Relaxed structures: Ni2Al3 with Co on 1 of 8 Ni sites

The cell and atoms relaxed within their starting symmetry. The learned potential PET-MAD chose the sites of any additives.

The crystal (Al12CoNi7), relaxed in r2SCAN:
{"group": "Cm", "cell": {"a": 9.739, "b": 7.999, "c": 8.469, "beta": 125.09}, "sites": [["Al", "2a", 0.0042, 0, 0.0021], ["Al", "2a", 0.0062, 0.5, 0.6619], ["Al", "2a", 0.0097, 0, 0.6669], ["Al", "2a", 0.4888, 0, 0.3334], ["Al", "2a", 0.4908, 0.5, 0.332], ["Al", "2a", 0.4995, 0, 0.9999], ["Al", "4b", 0.2409, 0.251, 0.8341], ["Al", "4b", 0.2515, 0.2484, 0.499], ["Al", "4b", 0.2596, 0.2462, 0.1689], ["Co", "2a", 0.2393, 0, 0.3336], ["Ni", "2a", 0.239, 0.5, 0.3334], ["Ni", "2a", 0.2595, 0, 0.6673], ["Ni", "2a", 0.2617, 0.5, 0.6673], ["Ni", "4b", 0.0093, 0.25, 0.1661], ["Ni", "4b", 0.4894, 0.2498, 0.8331]]}
